Relaxed structures: β-Al0.75In0.25GaO3/β-Al1.5Ga0.5O3 on β-Al1.25In0.25Ga0.5O3(001)

Each layer is strained to the substrate's lattice, and an alloy is one ordered cell. In a superlattice, the layers' middles were held while the interfaces relaxed.

A superlattice of the two layers (Al22Ga15In3O60), relaxed in r2SCAN:
100
Lattice="12.157 0 0 0 3.005 0 5.2327 0 27.7839" pbc="T T T"
O 8.093 1.502 0.467
O 1.806 0 0.657
Ga 4.533 1.502 1.115
Ga 10.834 0 1.221
O 5.526 0 1.423
O 11.838 1.502 1.513
In 7.591 0 1.807
Al 1.481 1.502 1.81
O 3.272 1.502 2.474
O 9.605 0 2.629
O 1.337 0 3.173
O 7.501 1.502 3.363
Al 3.135 0 3.814
Al 9.39 1.502 3.991
O 4.985 0 4.139
O 11.225 1.502 4.289
Ga 6.001 1.502 4.458
Ga 12.229 0 4.57
O 2.81 1.502 4.921
O 9.098 0 5.087
O 6.656 1.502 6.138
O 12.669 0 6.369
Ga 3.127 1.502 6.723
Ga 9.48 0 6.887
O 4.132 0 7.029
O 10.495 1.502 7.173
In 6.197 0 7.486
Al 12.29 1.502 7.504
O 1.925 1.502 8.153
O 8.236 0 8.289
O 12.136 0 8.852
O 6.135 1.502 9.036
Al 13.941 0 9.484
Al 8.026 1.502 9.66
O 3.631 0 9.803
O 9.863 1.502 9.954
Ga 4.636 1.502 10.123
Ga 10.868 0 10.241
O 13.593 1.502 10.59
O 7.726 0 10.745
O 5.283 1.502 11.804
O 11.306 0 12.045
Ga 13.895 1.502 12.392
Ga 8.118 0 12.527
O 2.742 0 12.684
O 9.135 1.502 12.813
In 4.799 0 13.137
Al 10.921 1.502 13.173
O 12.697 1.502 13.827
O 6.859 0 13.9
O 10.741 0 14.551
O 4.76 1.502 14.689
Al 12.579 0 15.16
Al 6.662 1.502 15.246
O 14.442 0 15.43
O 8.52 1.502 15.512
Al 9.416 0 15.779
Ga 3.273 1.502 15.803
O 6.363 0 16.343
O 12.314 1.502 16.28
O 9.778 0 17.506
O 3.776 1.502 17.546
Al 6.71 0 18.055
Ga 12.761 1.502 18.053
O 13.8 0 18.343
O 7.616 1.502 18.315
Al 3.509 0 18.638
Al 9.485 1.502 18.614
O 5.357 0 19.251
O 11.326 1.502 19.263
O 9.329 0 20.004
O 15.516 1.502 19.992
Al 11.177 0 20.617
Al 5.201 1.502 20.641
O 13.042 0 20.912
O 7.07 1.502 20.94
Al 7.984 0 21.218
Ga 14.076 1.502 21.202
O 10.895 1.502 21.724
O 4.921 0 21.754
O 8.358 0 22.938
O 14.541 1.502 22.969
Al 5.295 0 23.475
Ga 11.36 1.502 23.49
O 12.395 0 23.791
O 6.203 1.502 23.752
Al 14.276 0 24.078
Al 8.063 1.502 24.053
O 16.124 0 24.702
O 9.915 1.502 24.689
O 7.907 0 25.43
O 14.126 1.502 25.406
Al 9.744 0 26.031
Al 15.982 1.502 26.102
O 11.606 0 26.355
O 5.699 1.502 26.429
Ga 12.661 1.502 26.566
Al 6.613 0 26.717
O 9.418 1.502 27.118
O 15.706 0 27.196
